Relaxed structures from a DFT study of an O vacancy holding one H in amorphous InGaZnO4

They can include metastable forms and reference structures, such as a clean host or a free molecule. Learned potentials proposed many of the starting structures, and made any amorphous part.

A periodic cell (Ga24HIn24O95Zn24, charge -1), relaxed in HSE06:
168
Lattice="12.8387 0 0 0 12.8387 0 0 0 12.8387" pbc="T T T"
O 9.419 2.768 0.031
O 2.424 6.086 0.098
O 12.651 9.415 0.166
In 12.678 12.61 0.174
In 6.572 12.201 0.338
O 6.695 3.769 0.416
O 9.921 9.717 0.541
O 7.078 9.983 0.521
Zn 3.086 10.574 0.457
Zn 11.357 2.768 0.614
O 9.835 6.616 0.559
In 8.481 8.222 0.643
In 0.817 7.708 0.72
In 1.639 2.376 0.855
Ga 5.263 2.751 0.892
O 2.755 8.56 0.927
Zn 9.401 11.573 0.851
O 5.458 0.964 1.093
O 5.021 6.121 1.076
O 1.553 11.698 1.297
O 4.79 11.173 1.4
Zn 8.39 3.587 1.529
O 11.213 11.934 1.55
O 12.633 1.52 1.594
Ga 3.435 5.247 1.552
Zn 11.586 10.002 1.724
O 7.968 12.289 1.952
O 1.982 4.044 2.1
O 10.518 4.003 2.078
Zn 10.883 5.968 2.053
O 12.764 6.651 2.278
Zn 4.251 12.795 2.26
O 2.67 1.239 2.399
O 4.649 3.624 2.474
In 6.234 9.924 2.471
O 7.654 8.21 2.569
Zn 6.131 6.738 2.668
Ga 3.139 8.173 2.777
O 7.531 2.337 2.884
O 7.699 5.206 2.866
Ga 1.728 12.481 2.94
Zn 11.696 0.386 2.982
O 2.894 6.345 3.004
O 4.905 8.442 3.117
Ga 8.292 0.722 3.241
O 1.754 9.152 3.427
O 11.361 9.323 3.524
O 10.131 1.372 3.606
In 0.881 5.227 3.581
In 3.06 2.844 3.659
Ga 10.66 3.17 3.699
In 6.332 3.849 3.714
O 10.145 6.665 3.685
Zn 9.32 8.387 3.693
Zn 0.06 8.177 3.767
O 3.227 11.961 3.961
O 0.363 12.737 4.07
O 12.346 3.67 4.295
Ga 8.825 5.617 4.3
O 5.462 5.774 4.301
O 6.129 10.527 4.424
O 9.375 3.901 4.832
O 2.436 4.412 4.822
O 8.207 12.637 4.815
Ga 3.673 5.832 4.93
O 0.556 6.771 4.941
Zn 2.272 10.289 4.882
O 4.297 1.983 5.04
Zn 5.091 8.949 5.164
O 9.028 9.446 5.213
Zn 4.16 0.063 5.442
O 3.482 7.568 5.444
In 10.956 10.074 5.502
Ga 7.093 11.428 5.687
O 10.989 12.084 5.712
Zn 9.742 0.643 5.752
O 6.663 3.722 5.757
O 8.311 6.228 5.95
O 0.637 10.405 5.999
O 3.691 10.041 6.232
In 0.101 12.422 6.194
In 12.483 3.185 6.319
Ga 8.379 3.294 6.283
In 6.276 6.08 6.443
H 11.12 6.564 6.42
O 5.856 12.713 6.406
O 6.222 8.157 6.536
O 10.705 2.264 6.561
O 4.361 5.174 6.638
Ga 12.688 6.572 6.585
O 0.705 1.488 6.673
In 4.701 3.154 6.697
Zn 8.129 8.662 6.715
O 8.378 1.543 6.998
O 2.836 12.727 7.013
O 0.467 4.857 7.115
In 2.973 8.136 7.32
O 11.404 9.125 7.264
O 7.445 10.551 7.296
Zn 9.644 5.939 7.61
Ga 6.781 0.866 7.651
O 0.872 7.712 7.68
Ga 3.292 11.104 7.675
O 2.945 2.873 7.847
Ga 2.049 1.297 7.899
O 8.667 4.138 7.894
Ga 0.227 9.799 7.865
O 5.935 2.43 8.175
Zn 5.983 9.636 8.232
O 12.534 11.598 8.247
O 8.937 7.675 8.299
O 2.094 9.895 8.448
In 9.974 2.285 8.517
In 2.021 4.613 8.484
O 6.256 5.93 8.648
O 2.949 6.397 8.726
O 4.518 8.439 8.808
Zn 10.502 8.769 8.951
O 4.542 11.117 8.989
O 11.896 3.14 9.176
Ga 11.434 5.023 9.242
O 7.067 0.062 9.257
In 6.975 3.912 9.336
Ga 4.689 6.647 9.311
O 10.229 0.443 9.504
O 1.354 0.817 9.522
Ga 0.916 7.529 9.614
Ga 11.361 11.844 9.608
O 0.444 5.719 9.721
O 12.576 8.983 9.734
O 10.004 10.525 9.861
O 7.123 9.356 10.036
Zn 5.3 12.6 10.02
O 8.648 2.665 10.141
In 8.02 7.355 10.145
Zn 3.506 9.748 10.146
In 8.069 11.304 10.053
O 2.163 3.648 10.431
O 3.965 1.033 10.63
In 0.146 2.183 10.702
O 5.334 3.861 10.669
O 7.771 5.335 10.837
Ga 2.405 0.067 10.885
O 10.023 7.961 10.901
Ga 3.832 2.897 10.961
O 10.786 4.976 11.03
O 2.043 8.196 10.96
O 4.573 6.511 11.125
Zn 0.752 9.976 11.238
O 2.432 11.129 11.339
O 6.111 11.407 11.345
O 12.143 11.412 11.279
In 9.487 1.204 11.416
Zn 9.133 4.105 11.478
In 1.087 5.113 11.668
Ga 6.212 9.452 11.742
Zn 10.888 9.721 11.653
O 11.511 1.262 11.889
Ga 10.827 6.601 11.857
O 4.412 9.206 11.855
O 8.568 12.316 12.008
O 1.419 0.972 12.133
O 12.62 6.677 12.141
O 7.053 7.63 12.064
In 6.056 5.445 12.153
Ga 3.469 7.593 12.159
O 0.214 3.467 12.472
O 3.632 3.074 12.829

A periodic cell (Ga24HIn24O95Zn24, charge +1), relaxed in r2SCAN:
168
Lattice="12.8387 0 0 0 12.8387 0 0 0 12.8387" pbc="T T T"
O 2.406 6.095 0.116
O 12.634 9.39 0.112
In 12.697 12.638 0.132
In 6.586 12.235 0.331
Zn 3.074 10.571 0.429
O 6.719 3.784 0.464
O 9.773 6.526 0.458
O 7.113 10.013 0.475
Zn 11.397 2.811 0.577
In 8.49 8.206 0.632
O 9.93 9.724 0.599
In 0.789 7.668 0.676
In 1.661 2.388 0.783
Ga 5.264 2.764 0.892
Zn 9.421 11.58 0.916
O 2.721 8.571 0.957
O 5.474 0.983 1.123
O 4.981 6.166 1.116
O 1.508 11.635 1.273
O 4.771 11.179 1.351
Zn 8.433 3.579 1.487
O 11.239 11.983 1.547
O 12.643 1.571 1.555
Ga 3.413 5.228 1.567
Zn 11.678 10.062 1.687
Zn 10.792 5.98 2.009
O 7.975 12.325 1.951
O 1.956 4.015 2.061
O 10.448 4.019 2.076
O 12.688 6.618 2.226
Zn 4.24 12.789 2.228
O 2.655 1.181 2.348
In 6.154 9.879 2.367
O 4.609 3.634 2.464
O 7.588 8.245 2.555
Zn 6.049 6.731 2.727
Ga 3.055 8.118 2.773
O 7.584 2.387 2.902
O 7.562 5.325 2.923
Ga 1.703 12.437 2.905
Zn 11.714 0.495 2.952
O 2.816 6.29 3.048
Ga 8.298 0.741 3.246
O 4.808 8.435 3.21
O 11.344 9.366 3.448
In 0.756 5.14 3.482
O 1.628 8.98 3.506
O 10.126 1.417 3.643
In 3.023 2.768 3.628
O 10.044 6.797 3.587
Zn 9.296 8.555 3.594
Ga 10.591 3.244 3.736
In 6.306 3.836 3.714
Zn 12.726 8.036 3.731
O 3.192 11.873 3.926
O 0.336 12.697 4.048
O 12.325 3.584 4.261
Ga 8.724 5.806 4.294
O 6.132 10.616 4.295
O 5.299 5.71 4.379
O 9.334 4.104 4.823
O 2.276 4.273 4.797
Zn 2.165 10.253 4.824
O 8.282 12.617 4.811
O 4.4 1.898 4.915
O 12.715 6.524 4.922
Ga 3.546 5.646 4.972
Zn 5.206 9.145 5.107
O 9.09 9.561 5.181
Zn 4.223 12.807 5.338
In 11.05 10.219 5.358
Ga 7.176 11.368 5.596
Zn 9.803 0.731 5.704
O 2.615 7.032 5.723
O 6.699 3.791 5.792
O 8.166 6.549 5.922
O 0.522 10.348 5.948
O 11.019 12.167 5.865
O 3.636 10.001 6.121
In 0.187 12.449 6.196
Ga 8.465 3.342 6.275
In 12.537 3.304 6.331
Ga 0.936 6.528 6.353
O 5.911 12.64 6.371
O 10.668 2.47 6.485
In 6.168 5.971 6.462
O 5.354 7.871 6.472
Zn 8.309 8.539 6.641
O 0.682 1.546 6.703
In 4.814 2.949 6.654
O 4.206 4.943 6.741
H 11.495 8.111 6.894
O 2.733 12.664 6.851
O 8.432 1.575 6.953
O 7.277 10.184 7.041
O 0.798 4.85 7.132
O 11.329 9.021 7.181
In 3.36 8.174 7.314
Ga 6.878 0.806 7.6
O 0.964 7.844 7.636
Ga 3.342 11.125 7.599
Zn 9.677 5.916 7.676
Ga 2.06 1.241 7.867
O 3.149 2.662 7.9
O 8.652 4.243 7.878
Ga 0.369 9.756 7.854
O 6.034 2.342 8.198
O 12.573 11.505 8.204
O 9.03 7.669 8.314
In 2.474 4.571 8.357
Zn 6.023 9.812 8.408
O 2.217 9.924 8.45
In 10.047 2.296 8.481
O 6.266 5.971 8.652
O 3.017 6.517 8.787
O 4.591 11.213 8.916
O 11.977 3.197 9.028
Ga 11.658 5.106 9.026
O 4.659 8.549 9.039
Zn 10.585 8.744 9.101
O 7.165 12.752 9.15
In 7.001 3.91 9.333
Ga 4.767 6.729 9.429
O 10.319 0.454 9.463
O 1.365 0.751 9.487
Ga 1.082 7.524 9.531
O 0.522 5.759 9.643
O 12.63 8.955 9.639
Ga 11.44 11.845 9.584
O 10.082 10.53 9.852
Zn 5.39 12.671 9.973
O 8.7 2.667 10.078
In 8.03 7.354 10.149
O 7.202 9.389 10.068
Zn 3.522 9.818 10.178
In 8.171 11.312 10.204
O 2.256 3.664 10.34
O 4.021 1.022 10.624
In 0.2 2.21 10.608
O 5.379 3.868 10.664
O 10.72 5.124 10.69
O 7.786 5.337 10.834
Ga 2.454 0.058 10.858
Ga 3.886 2.883 10.935
O 10.017 8.029 10.946
O 2.044 8.212 10.998
O 4.555 6.475 11.205
Zn 0.77 9.941 11.21
O 2.454 11.123 11.328
O 6.132 11.447 11.319
O 12.195 11.402 11.261
In 9.55 1.23 11.384
Zn 9.216 4.147 11.384
In 1.164 5.129 11.569
Ga 6.213 9.467 11.739
Zn 10.912 9.761 11.723
O 11.572 1.293 11.827
Ga 10.83 6.589 11.783
O 4.415 9.233 11.919
O 8.629 12.354 12.048
O 1.461 0.976 12.091
O 12.598 6.594 12.125
O 7.024 7.624 12.062
In 6.098 5.469 12.208
Ga 3.482 7.607 12.217
O 0.231 3.493 12.373
O 9.487 2.843 12.792
O 3.653 3.091 12.8

A periodic cell (Ga24HIn24O95Zn24, charge +1), relaxed in HSE06:
168
Lattice="12.8387 0 0 0 12.8387 0 0 0 12.8387" pbc="T T T"
O 2.42 6.092 0.086
O 12.642 9.374 0.121
In 12.701 12.643 0.137
In 6.59 12.239 0.349
Zn 3.065 10.572 0.434
O 6.719 3.787 0.469
O 9.803 6.582 0.471
O 7.103 10.032 0.495
Zn 11.404 2.817 0.569
O 9.924 9.75 0.596
In 0.795 7.655 0.672
In 8.499 8.233 0.655
In 1.663 2.391 0.778
Ga 5.266 2.762 0.886
O 2.719 8.557 0.943
Zn 9.432 11.612 0.905
O 5.479 0.982 1.117
O 4.988 6.137 1.106
O 1.505 11.653 1.283
O 4.765 11.177 1.359
O 12.65 1.581 1.548
Zn 8.438 3.538 1.466
O 11.253 11.989 1.543
Ga 3.406 5.237 1.55
Zn 11.672 10.065 1.691
O 7.992 12.361 1.938
O 1.966 4.019 2.043
Zn 10.783 5.979 2.025
O 10.436 4.012 2.083
O 12.699 6.61 2.22
Zn 4.231 12.794 2.216
O 2.651 1.192 2.349
In 6.143 9.874 2.369
O 4.624 3.614 2.465
O 7.599 8.265 2.555
Zn 6.039 6.722 2.728
Ga 3.061 8.114 2.76
Zn 11.719 0.504 2.946
O 7.591 2.391 2.909
Ga 1.698 12.457 2.912
O 7.551 5.344 2.959
O 2.815 6.292 3.028
O 4.812 8.429 3.193
Ga 8.302 0.747 3.256
In 0.756 5.134 3.47
O 1.652 8.978 3.51
O 11.364 9.359 3.458
In 3.038 2.776 3.611
O 10.038 6.776 3.61
Zn 9.298 8.535 3.614
O 10.127 1.419 3.65
Ga 10.579 3.245 3.744
In 6.311 3.843 3.699
Zn 12.753 8.029 3.73
O 3.176 11.887 3.932
O 0.335 12.715 4.056
O 12.314 3.593 4.256
Ga 8.721 5.794 4.322
O 6.136 10.606 4.285
O 5.275 5.689 4.372
O 9.326 4.087 4.845
O 2.263 4.266 4.762
Zn 2.165 10.26 4.83
O 8.268 12.618 4.813
O 4.364 1.901 4.929
O 12.735 6.511 4.912
Ga 3.529 5.634 4.969
Zn 5.204 9.143 5.106
O 9.124 9.522 5.207
In 11.057 10.203 5.36
Zn 4.189 12.824 5.362
Ga 7.142 11.385 5.595
Zn 9.806 0.721 5.709
O 2.602 7.01 5.731
O 6.677 3.78 5.772
O 8.146 6.531 5.94
O 11.013 12.144 5.854
O 0.524 10.365 5.958
O 3.635 9.989 6.13
In 0.161 12.451 6.198
Ga 8.425 3.34 6.28
In 12.555 3.284 6.304
In 6.141 5.95 6.442
Ga 0.927 6.508 6.361
O 5.327 7.834 6.441
O 5.908 12.659 6.371
O 10.705 2.445 6.503
O 0.689 1.529 6.705
In 4.802 2.942 6.653
O 4.175 4.915 6.714
Zn 8.298 8.536 6.656
O 8.437 1.579 6.947
H 11.518 8.115 6.919
O 2.749 12.654 6.887
O 7.235 10.17 7.009
O 0.8 4.823 7.128
O 11.341 9.024 7.186
In 3.364 8.154 7.302
Ga 6.885 0.812 7.602
O 0.949 7.835 7.629
Ga 3.341 11.103 7.608
Zn 9.649 5.919 7.676
Ga 2.059 1.234 7.877
O 3.145 2.654 7.899
O 8.642 4.229 7.875
Ga 0.372 9.764 7.858
O 6.043 2.352 8.176
O 12.569 11.51 8.211
In 2.481 4.562 8.341
O 9.011 7.676 8.345
Zn 6.028 9.819 8.428
O 2.216 9.902 8.444
In 10.055 2.316 8.476
O 6.199 5.883 8.6
O 3.017 6.502 8.771
O 4.582 11.194 8.93
Ga 11.656 5.11 9.037
O 4.667 8.525 9.012
O 11.959 3.204 9.081
Zn 10.584 8.771 9.096
O 7.154 12.731 9.137
In 6.988 3.916 9.323
Ga 4.768 6.71 9.408
O 10.345 0.485 9.468
O 1.362 0.769 9.501
Ga 1.081 7.528 9.517
O 0.516 5.77 9.646
O 12.64 8.965 9.637
Ga 11.434 11.854 9.588
O 10.066 10.557 9.846
Zn 5.382 12.654 9.983
O 8.7 2.675 10.065
O 7.209 9.41 10.089
In 8.083 7.397 10.208
Zn 3.519 9.795 10.173
In 8.166 11.332 10.226
O 2.291 3.692 10.329
O 4.012 1.019 10.62
In 0.181 2.196 10.618
O 5.407 3.837 10.691
O 10.702 5.169 10.692
O 7.766 5.373 10.814
Ga 2.447 0.062 10.866
Ga 3.892 2.881 10.936
O 10.053 8.053 10.953
O 2.059 8.209 10.974
O 4.589 6.489 11.191
Zn 0.769 9.943 11.209
Zn 9.207 4.167 11.347
O 2.451 11.127 11.327
O 12.187 11.406 11.268
O 6.149 11.462 11.342
In 9.56 1.253 11.371
In 1.177 5.123 11.548
Zn 10.92 9.778 11.732
O 11.57 1.287 11.84
Ga 10.854 6.612 11.798
Ga 6.22 9.478 11.755
O 4.425 9.226 11.909
O 8.634 12.39 12.038
O 1.456 0.974 12.098
O 12.62 6.578 12.131
O 7.057 7.653 12.083
In 6.097 5.454 12.197
Ga 3.484 7.604 12.19
O 0.252 3.49 12.352
O 9.502 2.866 12.761
O 3.657 3.072 12.797

A periodic cell (Ga24HIn24O95Zn24, charge +1), relaxed in r2SCAN:
168
Lattice="12.8387 0 0 0 12.8387 0 0 0 12.8387" pbc="T T T"
O 9.444 2.82 0.001
O 2.418 6.092 0.103
O 12.639 9.378 0.143
In 12.687 12.628 0.147
In 6.573 12.214 0.345
O 6.705 3.788 0.413
O 9.803 6.491 0.508
O 7.109 9.974 0.526
Zn 3.112 10.586 0.478
Zn 11.365 2.782 0.603
O 9.931 9.674 0.592
In 0.822 7.664 0.697
In 8.493 8.167 0.656
In 1.623 2.387 0.849
Ga 5.25 2.787 0.867
O 2.753 8.576 0.949
Zn 9.383 11.522 0.887
O 5.441 0.998 1.055
O 5.006 6.179 1.102
O 1.547 11.681 1.287
O 4.799 11.199 1.425
Zn 8.408 3.631 1.514
O 11.213 11.927 1.51
O 12.614 1.526 1.586
Ga 3.435 5.25 1.57
Zn 11.626 10.008 1.719
Zn 10.89 5.948 2.026
O 7.953 12.261 1.978
O 1.958 4.041 2.117
O 10.531 3.983 2.075
Zn 4.211 0 2.195
O 12.763 6.612 2.258
O 2.642 1.215 2.423
O 4.627 3.664 2.453
In 6.269 9.948 2.481
O 7.674 8.21 2.602
Zn 6.135 6.754 2.692
Ga 3.142 8.178 2.798
O 7.549 2.355 2.861
O 7.688 5.225 2.853
Zn 11.685 0.361 2.95
O 2.889 6.344 3.031
Ga 1.711 12.427 2.952
O 4.919 8.454 3.12
Ga 8.284 0.732 3.23
O 1.735 9.146 3.45
O 11.361 9.3 3.481
O 10.135 1.328 3.624
In 0.858 5.195 3.604
In 3.042 2.855 3.661
Ga 10.686 3.129 3.685
In 6.325 3.838 3.714
O 10.18 6.663 3.672
Zn 0.044 8.138 3.671
Zn 9.346 8.399 3.692
O 3.177 11.906 4.003
O 0.307 12.625 4.068
O 12.354 3.627 4.33
Ga 8.84 5.623 4.265
O 5.484 5.774 4.343
O 6.138 10.53 4.451
O 9.386 3.901 4.782
O 8.148 12.686 4.827
O 2.437 4.42 4.875
Ga 3.683 5.841 4.941
O 0.435 6.759 4.911
Zn 2.266 10.241 4.913
O 4.37 2.007 4.986
Zn 5.124 8.943 5.132
O 9.132 9.408 5.271
Zn 4.123 0.097 5.376
O 3.484 7.591 5.416
In 11.119 9.866 5.535
Zn 9.744 0.517 5.747
Ga 7.032 11.498 5.706
O 6.723 3.743 5.781
O 10.937 11.907 5.83
O 8.418 6.257 5.959
O 0.516 10.253 6.069
Ga 8.449 3.164 6.187
O 3.703 10.061 6.247
In 0.056 12.386 6.183
In 12.401 3.241 6.391
O 10.591 2.267 6.508
In 6.341 6.07 6.458
O 6.218 8.161 6.546
O 5.757 12.722 6.456
Ga 12.804 6.831 6.619
O 0.579 1.484 6.697
In 4.72 3.166 6.681
O 4.358 5.206 6.702
Zn 8.077 8.802 6.725
O 11.362 8.036 6.816
O 2.751 12.736 6.939
O 8.343 1.479 7.024
O 0.366 5.015 7.132
Zn 9.977 6.617 7.191
In 3.195 8.188 7.335
O 7.437 10.638 7.317
Ga 6.732 0.852 7.697
O 2.897 2.878 7.748
O 1.106 7.885 7.669
Ga 3.436 11.217 7.661
Ga 1.989 1.308 7.858
O 8.599 4.011 7.886
H 9.161 4.806 7.927
Ga 0.499 9.844 7.98
O 5.901 2.433 8.21
O 12.48 11.493 8.22
O 8.971 7.878 8.315
Zn 6.035 9.711 8.317
In 2.071 4.663 8.382
In 9.962 2.14 8.511
O 2.256 10.06 8.562
O 6.314 5.961 8.682
O 2.956 6.455 8.816
O 4.605 8.472 8.89
O 11.882 3.185 8.991
Ga 11.511 5.1 9.011
O 4.666 11.191 8.986
Zn 10.606 8.691 9.097
O 7.105 0.117 9.32
In 6.914 3.868 9.424
Ga 4.734 6.657 9.368
O 10.199 0.346 9.521
O 1.311 0.8 9.488
O 0.442 5.763 9.645
Ga 1.063 7.523 9.584
O 12.575 8.94 9.556
Ga 11.385 11.796 9.641
O 10.055 10.469 9.873
O 8.659 2.642 10.125
In 8.006 7.339 10.11
O 7.152 9.372 10.061
In 8.118 11.315 10.052
Zn 5.34 12.678 10.091
Zn 3.596 9.865 10.184
O 2.127 3.654 10.357
O 3.943 1.067 10.591
In 0.14 2.23 10.637
O 5.274 3.907 10.698
O 10.718 5.069 10.73
O 7.783 5.312 10.832
Ga 2.394 0.084 10.865
O 10.022 7.966 10.936
Ga 3.786 2.916 10.958
O 1.999 8.242 11.021
O 4.57 6.529 11.168
Zn 0.819 9.963 11.315
O 12.21 11.364 11.273
In 9.469 1.195 11.45
Zn 9.187 4.115 11.424
O 2.473 11.16 11.364
O 6.102 11.414 11.358
In 1.111 5.118 11.62
Zn 10.892 9.712 11.723
O 11.519 1.269 11.822
Ga 10.817 6.551 11.811
Ga 6.234 9.46 11.762
O 4.422 9.235 11.882
O 8.59 12.28 12.03
O 1.416 1.004 12.107
O 12.596 6.621 12.127
O 7.051 7.608 12.062
In 6.086 5.503 12.204
Ga 3.492 7.62 12.212
O 0.18 3.487 12.427
O 3.592 3.103 12.825

A periodic cell (Ga24HIn24O95Zn24, charge +1), relaxed in HSE06:
168
Lattice="12.8387 0 0 0 12.8387 0 0 0 12.8387" pbc="T T T"
O 2.425 6.092 0.079
O 12.643 9.362 0.149
In 12.689 12.637 0.156
O 6.696 3.788 0.406
In 6.568 12.217 0.369
O 9.829 6.538 0.514
O 7.095 9.984 0.541
Zn 3.094 10.592 0.492
Zn 11.371 2.791 0.604
O 9.919 9.696 0.593
In 0.824 7.654 0.696
In 8.5 8.185 0.665
In 1.624 2.389 0.851
Ga 5.252 2.782 0.867
O 2.745 8.567 0.936
Zn 9.39 11.55 0.884
O 5.442 0.995 1.064
O 5.012 6.152 1.088
O 1.537 11.7 1.304
O 4.79 11.2 1.429
Zn 8.402 3.616 1.505
O 11.225 11.931 1.508
O 12.623 1.531 1.585
Ga 3.43 5.256 1.556
Zn 11.619 10.011 1.724
Zn 10.887 5.947 2.034
O 7.965 12.293 1.965
O 1.97 4.044 2.103
O 10.537 3.977 2.082
Zn 4.207 0.001 2.205
O 12.777 6.604 2.255
O 2.637 1.229 2.428
O 4.64 3.649 2.456
In 6.243 9.929 2.473
O 7.669 8.207 2.588
Zn 6.134 6.742 2.681
Ga 3.138 8.171 2.786
Zn 11.69 0.365 2.946
O 7.554 2.356 2.866
O 7.699 5.21 2.863
O 2.89 6.343 3.012
Ga 1.701 12.455 2.965
O 4.91 8.445 3.109
Ga 8.29 0.738 3.234
O 1.745 9.134 3.456
O 11.379 9.29 3.487
O 10.14 1.327 3.627
In 3.057 2.865 3.649
In 0.864 5.189 3.597
Ga 10.689 3.126 3.69
In 6.331 3.84 3.703
O 10.166 6.648 3.676
Zn 0.059 8.122 3.681
Zn 9.33 8.379 3.701
O 3.165 11.927 4.007
O 0.301 12.637 4.083
O 12.359 3.624 4.326
Ga 8.846 5.595 4.274
O 5.486 5.764 4.323
O 6.134 10.52 4.429
O 9.399 3.881 4.801
O 2.44 4.423 4.841
O 8.145 12.68 4.819
Ga 3.692 5.833 4.929
O 0.414 6.727 4.915
Zn 2.261 10.25 4.911
O 4.334 2.015 5.003
Zn 5.122 8.932 5.131
O 9.151 9.372 5.285
Zn 4.102 0.113 5.403
O 3.482 7.576 5.417
In 11.119 9.854 5.525
Ga 7.009 11.502 5.684
Zn 9.743 0.505 5.751
O 6.714 3.724 5.757
O 10.929 11.884 5.839
O 8.412 6.219 5.964
O 0.51 10.273 6.079
Ga 8.427 3.164 6.188
In 0.025 12.391 6.192
O 3.689 10.048 6.257
In 12.421 3.227 6.371
In 6.336 6.054 6.444
O 5.769 12.741 6.441
O 10.633 2.244 6.53
O 6.22 8.125 6.516
Ga 12.808 6.814 6.627
O 0.59 1.471 6.702
In 4.713 3.16 6.684
O 4.37 5.185 6.66
Zn 8.053 8.805 6.723
O 11.378 8.037 6.811
O 8.358 1.482 7.015
O 2.779 12.74 6.979
O 0.372 4.989 7.137
Zn 9.969 6.643 7.179
In 3.195 8.167 7.326
O 7.397 10.623 7.278
Ga 6.748 0.851 7.688
O 1.113 7.877 7.668
Ga 3.424 11.197 7.672
O 2.892 2.883 7.757
Ga 1.992 1.309 7.87
O 8.603 4.001 7.88
H 9.152 4.797 7.908
Ga 0.494 9.852 7.977
O 5.92 2.436 8.189
O 12.472 11.496 8.229
O 8.964 7.882 8.333
Zn 6.027 9.731 8.339
In 2.059 4.654 8.399
In 9.977 2.156 8.508
O 6.282 5.907 8.646
O 2.243 10.055 8.566
O 2.972 6.429 8.786
O 4.605 8.456 8.865
O 11.874 3.19 9.045
Ga 11.512 5.1 9.02
O 4.65 11.178 8.999
Zn 10.594 8.719 9.102
O 7.099 0.086 9.299
Ga 4.738 6.644 9.348
In 6.903 3.877 9.411
O 10.236 0.386 9.536
O 1.314 0.819 9.504
O 12.57 8.945 9.542
Ga 1.049 7.532 9.574
Ga 11.381 11.806 9.649
O 0.449 5.769 9.65
O 10.037 10.499 9.882
O 8.658 2.65 10.11
In 8.039 7.369 10.144
O 7.156 9.388 10.079
In 8.109 11.331 10.112
Zn 5.338 12.665 10.093
Zn 3.579 9.848 10.184
O 2.14 3.665 10.365
O 3.941 1.063 10.598
In 0.131 2.223 10.651
O 5.284 3.89 10.703
O 10.702 5.111 10.728
O 7.762 5.339 10.814
Ga 2.391 0.091 10.876
O 10.038 7.99 10.945
Ga 3.789 2.912 10.963
O 2.006 8.244 10.994
O 4.589 6.538 11.153
Zn 0.816 9.967 11.322
O 12.203 11.368 11.283
In 9.482 1.225 11.443
Zn 9.179 4.135 11.392
O 2.465 11.167 11.373
O 6.122 11.428 11.38
In 1.115 5.115 11.615
Zn 10.895 9.731 11.736
O 11.521 1.272 11.842
Ga 10.833 6.575 11.818
Ga 6.233 9.464 11.775
O 4.426 9.227 11.873
O 8.596 12.324 12.031
O 1.412 1.005 12.118
O 12.612 6.615 12.126
O 7.074 7.626 12.072
In 6.08 5.491 12.188
Ga 3.488 7.619 12.188
O 0.195 3.487 12.419
O 9.452 2.849 12.817
O 3.596 3.089 12.826
